Relaxed crystal structures

Sr2CoTcO6 (C2/m), relaxed in r2SCAN+U:
{"group": "C2/m", "cell": {"a": 7.782, "b": 7.957, "c": 5.535, "beta": 134.58}, "sites": [["Sr", "4g", 0, 0.2515, 0], ["Co", "2c", 0, 0, 0.5], ["Tc", "2d", 0, 0.5, 0.5], ["O", "4h", 0, 0.2563, 0.5], ["O", "4i", 0.2251, 0, 0.4248], ["O", "4i", 0.2968, 0, 0.0173]]}

SrCo3O6 (C2221), relaxed in r2SCAN+U:
{"group": "C222_1", "cell": {"a": 4.868, "b": 8.443, "c": 11.577}, "sites": [["Sr", "4a", 0.1712, 0, 0], ["Co", "4b", 0, 0.1619, 0.25], ["Co", "4b", 0, 0.4944, 0.25], ["Co", "4b", 0, 0.8269, 0.25], ["O", "8c", 0.1639, 0.0075, 0.6654], ["O", "8c", 0.1649, 0.3373, 0.6653], ["O", "8c", 0.1708, 0.3282, 0.3351]]}

SrCo2TeO6 (P-31c), relaxed in r2SCAN+U:
{"group": "P-31c", "cell": {"a": 5.274, "c": 11.554}, "sites": [["Sr", "2c", "1/3", "2/3", 0.25], ["Co", "4f", "1/3", "2/3", 0.977], ["Te", "2b", 0, 0, 0], ["O", "12i", 0.3, 0.9817, 0.0912]]}

SrCo2SbO6 (P312), relaxed in r2SCAN+U:
{"group": "P312", "cell": {"a": 5.162, "c": 11.731}, "sites": [["Sr", "1c", "1/3", "2/3", 0], ["Sr", "1f", "2/3", "1/3", 0.5], ["Co", "2h", "1/3", "2/3", 0.2665], ["Co", "2i", "2/3", "1/3", 0.2418], ["Sb", "2g", 0, 0, 0.2426], ["O", "6l", 0.3402, 0.0118, 0.1581], ["O", "6l", 0.6911, 0.0355, 0.3351]]}

SrCo2OsO6 (P-31c), relaxed in r2SCAN+U:
{"group": "P-31c", "cell": {"a": 5.221, "c": 11.505}, "sites": [["Sr", "2c", "1/3", "2/3", 0.25], ["Co", "4f", "1/3", "2/3", 0.969], ["Os", "2b", 0, 0, 0], ["O", "12i", 0.3019, 0.9821, 0.0914]]}

SrCo3O6 (Cm), relaxed in r2SCAN+U:
{"group": "Cm", "cell": {"a": 4.871, "b": 8.411, "c": 6.096, "beta": 106.03}, "sites": [["Sr", "2a", 0.169, 0, 0.507], ["Co", "2a", -0.01, 0, -0.0082], ["Co", "4b", -0.005, 0.3329, 0.0024], ["O", "2a", 0.3763, 0, 0.1668], ["O", "4b", 0.3889, 0.3372, 0.1678], ["O", "2a", 0.6027, 0, 0.8319], ["O", "4b", 0.6022, 0.3337, 0.8304]]}

SrCo3O6 (P-31c), relaxed in r2SCAN+U:
{"group": "P-31c", "cell": {"a": 4.865, "c": 11.702}, "sites": [["Sr", "2c", "1/3", "2/3", 0.25], ["Co", "4f", "1/3", "2/3", 0.996], ["Co", "2b", 0, 0, 0], ["O", "12i", 0.3269, 0.9947, 0.0841]]}

SrCoRh2O6 (P312), relaxed in r2SCAN+U:
{"group": "P312", "cell": {"a": 5.127, "c": 11.762}, "sites": [["Sr", "1c", "1/3", "2/3", 0], ["Sr", "1f", "2/3", "1/3", 0.5], ["Rh", "2h", "1/3", "2/3", 0.2556], ["Co", "2i", "2/3", "1/3", 0.2444], ["Rh", "2g", 0, 0, 0.2487], ["O", "6l", 0.3425, 0.0036, 0.1628], ["O", "6l", 0.6735, 0.0217, 0.3357]]}

SrCo2PtO6 (P312), relaxed in r2SCAN+U:
{"group": "P312", "cell": {"a": 5.035, "c": 11.762}, "sites": [["Sr", "1c", "1/3", "2/3", 0], ["Sr", "1f", "2/3", "1/3", 0.5], ["Pt", "2h", "1/3", "2/3", 0.2551], ["Co", "2i", "2/3", "1/3", 0.2452], ["Co", "2g", 0, 0, 0.2494], ["O", "6l", 0.33, 0.0041, 0.1644], ["O", "6l", 0.6845, 0.0211, 0.335]]}

SrCo2PtO6 (C2/m), no spin, relaxed in r2SCAN+U:
{"group": "C2/m", "cell": {"a": 5.057, "b": 8.729, "c": 6.01, "beta": 106.23}, "sites": [["Sr", "2d", 0, 0.5, 0.5], ["Pt", "2a", 0, 0, 0], ["Co", "4g", 0, 0.3324, 0], ["O", "4i", 0.7113, 0, 0.1711], ["O", "8j", 0.2323, 0.1725, 0.1737]]}
